Relaxed structures: Fm-3m Au(111) on P6/mmm YCu5(0001)

3 cells of Au(111) on 1 of YCu5(0001), with [11-2] along [11-20]; the film is strained by −0.8% and −0.8% in the plane and +1.2% along its normal. The learned potential PET-MAD placed the film on the substrate, for up to three pairs of terminations. DFT then relaxed up to 6 Å on each side of the interface, with the rest of the substrate held and the rest of the film rigid, and the same atoms of each slab alone.

The interface (15 Au, 15 Cu and 3 Y atoms), relaxed in r2SCAN+rVV10:
33
Lattice="4.9949 0 0 -2.4974 4.3257 0 0 0 35.84" pbc="T T F"
Cu 2.493 0.002 7.026
Cu 1.243 2.161 7.024
Cu 3.744 2.163 7.027
Y 4.994 0 8.898
Cu 2.496 1.444 8.97
Cu 0.001 2.885 8.97
Cu 2.494 0 10.954
Cu 1.248 2.163 10.956
Cu 3.745 2.162 10.954
Y 2.495 4.323 12.87
Cu 2.49 1.443 12.976
Cu 0.003 2.879 12.976
Cu 2.506 0.001 14.983
Cu -1.254 2.172 14.983
Cu 1.245 2.158 14.987
Y 4.994 0 16.651
Cu 2.496 1.45 17.061
Cu 0.006 2.888 17.061
Au 1.67 0.007 19.143
Au -0.83 1.451 19.143
Au 1.671 2.896 19.158
Au 0.821 1.421 21.575
Au 3.321 2.873 21.579
Au 0.828 4.313 21.579
Au 2.49 1.425 23.956
Au -0.008 2.867 23.956
Au 2.49 4.309 23.956
Au 4.156 1.421 26.358
Au 1.659 2.862 26.358
Au -0.839 4.304 26.358
Au 0.828 1.421 28.819
Au 3.326 2.863 28.819
Au 0.828 4.305 28.819

The slab of P6/mmm YCu5(0001) alone (15 Cu and 3 Y atoms), relaxed in r2SCAN+rVV10:
18
Lattice="4.9949 0 0 -2.4974 4.3257 0 0 0 23.04" pbc="T T F"
Cu 2.493 0.002 6.554
Cu 1.243 2.161 6.553
Cu 3.744 2.163 6.555
Y 4.994 0 8.426
Cu 2.496 1.444 8.498
Cu 0.001 2.885 8.498
Cu 2.494 0 10.482
Cu 1.248 2.163 10.484
Cu 3.745 2.162 10.482
Y 4.994 0 12.491
Cu 2.494 1.443 12.478
Cu 0.001 2.883 12.478
Cu 2.496 0 14.481
Cu 1.247 2.163 14.488
Cu 3.744 2.163 14.481
Y 4.993 0 16.35
Cu 2.513 1.432 16.482
Cu -0.019 2.893 16.482

The strained slab of Fm-3m Au(111) alone (15 Au atoms), relaxed in r2SCAN+rVV10:
15
Lattice="4.9949 0 0 -2.4974 4.3257 0 0 0 23.04" pbc="T T F"
Au 4.132 1.393 6.744
Au 1.634 2.835 6.744
Au -0.863 4.277 6.744
Au 0.816 1.411 9.16
Au 3.314 2.853 9.16
Au 0.816 4.295 9.16
Au 2.498 1.433 11.524
Au 0.001 2.875 11.524
Au 2.498 4.317 11.524
Au 4.165 1.428 13.925
Au 1.667 2.87 13.925
Au -0.83 4.312 13.925
Au 0.837 1.429 16.387
Au 3.334 2.871 16.387
Au 0.837 4.313 16.387

The interface (15 Au, 15 Cu and 3 Y atoms), relaxed in r2SCAN+rVV10:
33
Lattice="4.9949 0 0 -2.4974 4.3257 0 0 0 35.84" pbc="T T F"
Cu 2.495 1.444 7.03
Cu 0 2.886 7.03
Y 4.992 0.001 7.259
Cu 2.497 0 9.045
Cu -1.249 2.163 9.045
Cu 1.25 2.164 9.046
Cu 2.499 1.443 11.046
Cu 0 2.884 11.046
Y 0 0.001 11.095
Cu 2.498 0.001 13.047
Cu -1.248 2.164 13.047
Cu 1.25 2.164 13.049
Cu 2.498 1.443 15.033
Cu 0.002 2.884 15.033
Y 0.001 0.001 15.203
Cu 2.503 0 17.045
Cu -1.25 2.167 17.045
Cu 1.251 2.165 17.044
Au 0.003 0.004 18.227
Au 2.492 1.441 19.275
Au 0.003 2.878 19.275
Au 1.636 0.002 21.551
Au -0.813 1.416 21.551
Au 1.676 2.899 21.563
Au 3.336 0.006 23.935
Au 0.839 1.448 23.935
Au -1.658 2.89 23.935
Au 0.008 0.001 26.337
Au 2.506 1.443 26.337
Au 0.008 2.885 26.337
Au 1.675 0.002 28.798
Au -0.823 1.444 28.798
Au 1.675 2.886 28.798
